Relaxed crystal structures

Cu2Mo2Te5 (P-3m1), relaxed in r2SCAN+rVV10:
{"group": "P-3m1", "cell": {"a": 3.689, "c": 18.224}, "sites": [["Cu", "2d", "1/3", "2/3", 0.0803], ["Mo", "2c", 0, 0, 0.3097], ["Te", "1a", 0, 0, 0], ["Te", "2d", "1/3", "2/3", 0.2164], ["Te", "2d", "1/3", "2/3", 0.4048]]}

Cu2Mo2Te5 (P312), relaxed in r2SCAN+rVV10:
{"group": "P312", "cell": {"a": 7.135, "c": 29.316}, "sites": [["Mo", "1d", "1/3", "2/3", 0.5], ["Mo", "3k", 0.8333, 0.1667, 0.5], ["Te", "2i", "2/3", "1/3", 0.4391], ["Te", "6l", 0.1667, 0.8334, 0.4391], ["Mo", "2i", "2/3", "1/3", 0.2594], ["Mo", "6l", 0.1684, 0.8345, 0.2594], ["Te", "2h", "1/3", "2/3", 0.3204], ["Te", "6l", 0.8323, 0.1655, 0.3203], ["Te", "2h", "1/3", "2/3", 0.1982], ["Te", "6l", 0.8311, 0.1644, 0.1987], ["Te", "6l", 0.3333, -0.0007, 0.0747], ["Cu", "6l", 0.6666, -0.0001, 0.0151], ["Cu", "2g", 0, 0, 0.0432], ["Cu", "2h", "1/3", "2/3", 0.0429], ["Cu", "2i", "2/3", "1/3", 0.0433]]}

Cu2Mo2Te5 (R-3), relaxed in r2SCAN+rVV10:
{"group": "R-3", "cell": {"a": 10.902, "c": 20.959}, "sites": [["Mo", "18f", 0.1227, -0.0383, 0.0521], ["Te", "18f", 0.3447, -0.0827, 0.0976], ["Te", "18f", 0.2412, -0.0756, -0.0602], ["Te", "6c", 0, 0, 0.1658], ["Te", "3b", 0, 0, 0.5], ["Cu", "18f", 0.588, 0.0723, 0.1503]]}

Cu2Mo2Te5 (P-3), relaxed in r2SCAN+rVV10:
{"group": "P-3", "cell": {"a": 7.086, "c": 39.564}, "sites": [["Te", "2d", "1/3", "2/3", -0.0018], ["Te", "6g", 0.3304, -0.005, 0.0929], ["Cu", "2d", "1/3", "2/3", 0.0624], ["Cu", "2d", "1/3", "2/3", 0.9333], ["Cu", "6g", 0.2136, -0.0024, 0.0246], ["Cu", "6g", 0.6855, 0.0024, 0.0657], ["Te", "2d", "1/3", "2/3", 0.1857], ["Te", "6g", 0.831, 0.1645, 0.1861], ["Mo", "2d", "2/3", "1/3", 0.2314], ["Mo", "6g", 0.1684, 0.8345, 0.2312], ["Te", "2d", "1/3", "2/3", 0.2766], ["Te", "6g", 0.8324, 0.1654, 0.2766], ["Te", "2d", "2/3", "1/3", 0.3651], ["Te", "6g", 0.1667, 0.8334, 0.3651], ["Mo", "2d", "1/3", "2/3", 0.4104], ["Mo", "6g", 0.8333, 0.1666, 0.4104], ["Te", "2d", "2/3", "1/3", 0.4558], ["Te", "6g", 0.1667, 0.8334, 0.4558]]}

Cu2Mo2Te5 (P21/m), relaxed in r2SCAN+rVV10:
{"group": "P2_1/m", "cell": {"a": 6.346, "b": 3.536, "c": 18.706, "beta": 85.31}, "sites": [["Te", "2e", 0.2444, 0.25, 0.0358], ["Cu", "2e", 0.6677, 0.25, 0.0659], ["Cu", "2e", -0.0465, 0.75, 0.0889], ["Te", "2e", 0.5406, 0.25, 0.1978], ["Te", "2e", 0.0248, 0.75, 0.2268], ["Mo", "2e", 0.7658, 0.25, 0.3103], ["Mo", "2e", 0.402, 0.75, 0.2996], ["Te", "2e", 0.1398, 0.25, 0.3835], ["Te", "2e", 0.636, 0.75, 0.4137]]}

Cu2Mo2Te5 (P1), relaxed in r2SCAN+rVV10:
{"group": "P1", "cell": {"a": 7.092, "b": 7.105, "c": 29.381, "alpha": 87.91, "beta": 91.17, "gamma": 119.35}, "sites": [["Mo", "1a", 0.223, 0.283, 0.258], ["Mo", "1a", 0.7236, 0.2827, 0.2583], ["Mo", "1a", 0.2226, 0.7838, 0.258], ["Mo", "1a", 0.7227, 0.7826, 0.258], ["Mo", "1a", 0.3929, 0.082, 0.4988], ["Mo", "1a", 0.8929, 0.0819, 0.4988], ["Mo", "1a", 0.3928, 0.582, 0.4988], ["Mo", "1a", 0.8928, 0.5819, 0.4988], ["Mo", "1a", 0.2305, 0.2146, 0.7395], ["Mo", "1a", 0.7297, 0.2132, 0.7394], ["Mo", "1a", 0.229, 0.7141, 0.7396], ["Mo", "1a", 0.7293, 0.7134, 0.7395], ["Te", "1a", 0.3911, 0.1261, 0.1972], ["Te", "1a", 0.8889, 0.1238, 0.1972], ["Te", "1a", 0.3884, 0.6248, 0.1973], ["Te", "1a", 0.8883, 0.6232, 0.1972], ["Te", "1a", 0.391, 0.1073, 0.319], ["Te", "1a", 0.8912, 0.1063, 0.319], ["Te", "1a", 0.3903, 0.6072, 0.3188], ["Te", "1a", 0.8909, 0.6071, 0.319], ["Te", "1a", 0.225, 0.2581, 0.4379], ["Te", "1a", 0.725, 0.258, 0.4379], ["Te", "1a", 0.225, 0.758, 0.4379], ["Te", "1a", 0.7249, 0.758, 0.4379], ["Te", "1a", 0.2267, 0.2405, 0.5597], ["Te", "1a", 0.7267, 0.2405, 0.5597], ["Te", "1a", 0.2266, 0.7405, 0.5597], ["Te", "1a", 0.7266, 0.7405, 0.5597], ["Te", "1a", 0.3958, 0.0553, 0.6786], ["Te", "1a", 0.8965, 0.0551, 0.6786], ["Te", "1a", 0.3956, 0.5558, 0.6786], ["Te", "1a", 0.8955, 0.555, 0.6786], ["Te", "1a", 0.3982, 0.0384, 0.8004], ["Te", "1a", 0.8983, 0.0376, 0.8002], ["Te", "1a", 0.3974, 0.539, 0.8004], ["Te", "1a", 0.896, 0.5363, 0.8003], ["Te", "1a", 0.0806, 0.96, 0.0832], ["Te", "1a", 0.4363, 0.628, 0.0653], ["Te", "1a", 0.7641, 0.3043, 0.0755], ["Te", "1a", 0.8441, 0.0309, 0.9324], ["Te", "1a", 0.1995, 0.6984, 0.915], ["Te", "1a", 0.516, 0.3549, 0.922], ["Cu", "1a", 0.4126, 0.9815, 0.0497], ["Cu", "1a", 0.1122, 0.9967, 0.9937], ["Cu", "1a", 0.096, 0.2935, 0.0411], ["Cu", "1a", 0.8169, 0.3317, 0.9857], ["Cu", "1a", 0.8091, 0.6514, 0.0341], ["Cu", "1a", 0.5322, 0.6815, 0.9734], ["Cu", "1a", 0.7479, 0.9778, 0.0243], ["Cu", "1a", 0.4714, 0.0084, 0.9637], ["Cu", "1a", 0.168, 0.662, 0.0043], ["Cu", "1a", 0.8669, 0.6772, 0.9481], ["Cu", "1a", 0.4644, 0.3277, 0.0119], ["Cu", "1a", 0.1846, 0.3646, 0.9569]]}

Cu2Mo2Te5 (P3), relaxed in r2SCAN+rVV10:
{"group": "P3", "cell": {"a": 7.14, "c": 28.984}, "sites": [["Mo", "1b", "1/3", "2/3", 0.5], ["Mo", "3d", 0.8334, 0.1667, 0.5], ["Te", "1c", "2/3", "1/3", 0.4385], ["Te", "3d", 0.1667, 0.8333, 0.4385], ["Te", "1c", "2/3", "1/3", 0.5615], ["Te", "3d", 0.1667, 0.8333, 0.5616], ["Mo", "1c", "2/3", "1/3", 0.2567], ["Mo", "3d", 0.1673, 0.836, 0.2565], ["Mo", "1c", "2/3", "1/3", 0.7432], ["Mo", "3d", 0.164, 0.8325, 0.7436], ["Te", "1b", "1/3", "2/3", 0.3176], ["Te", "3d", 0.8322, 0.1653, 0.3182], ["Te", "1b", "1/3", "2/3", 0.1956], ["Te", "3d", 0.8304, 0.1641, 0.195], ["Te", "1b", "1/3", "2/3", 0.6824], ["Te", "3d", 0.8348, 0.1678, 0.6818], ["Te", "1b", "1/3", "2/3", 0.8045], ["Te", "3d", 0.836, 0.1699, 0.8049], ["Te", "3d", 0.3488, 0.0005, 0.0711], ["Te", "3d", 0.6691, -0.0137, 0.9282], ["Cu", "3d", 0.6679, 0.9727, 0.019], ["Cu", "3d", 0.3617, 0.9992, 0.9804], ["Cu", "1a", 0, 0, 0.0579], ["Cu", "1a", 0, 0, 0.9704], ["Cu", "1b", "1/3", "2/3", 0.1074], ["Cu", "1b", "1/3", "2/3", 0.893], ["Cu", "1c", "2/3", "1/3", 0.0298], ["Cu", "1c", "2/3", "1/3", 0.9424]]}

Cu2Mo2Te5 (P21/c), relaxed in r2SCAN+rVV10:
{"group": "P2_1/c", "cell": {"a": 7.722, "b": 10.902, "c": 19.954, "beta": 101.43}, "sites": [["Cu", "4e", 0.0952, 0.0268, 0.4592], ["Cu", "4e", 0.1161, 0.2314, 0.9489], ["Cu", "4e", 0.1654, 0.6077, 0.5704], ["Cu", "4e", 0.3049, 0.2342, 0.8532], ["Mo", "4e", 0.1028, 0.6674, 0.3456], ["Mo", "4e", 0.2612, 0.6289, 0.7709], ["Mo", "4e", 0.3307, 0.6462, 0.9266], ["Mo", "4e", 0.4912, 0.6676, 0.3435], ["Te", "4e", 0.0175, 0.5981, 0.8462], ["Te", "4e", 0.0434, 0.0917, 0.8378], ["Te", "4e", 0.1579, 0.1308, 0.0688], ["Te", "4e", 0.1807, 0.6537, 0.0468], ["Te", "4e", 0.2404, 0.6399, 0.2337], ["Te", "4e", 0.2473, 0.1337, 0.245], ["Te", "4e", 0.3544, 0.6134, 0.4524], ["Te", "4e", 0.3866, 0.124, 0.4542], ["Te", "4e", 0.4259, 0.0975, 0.647], ["Te", "4e", 0.4499, 0.588, 0.6636]]}
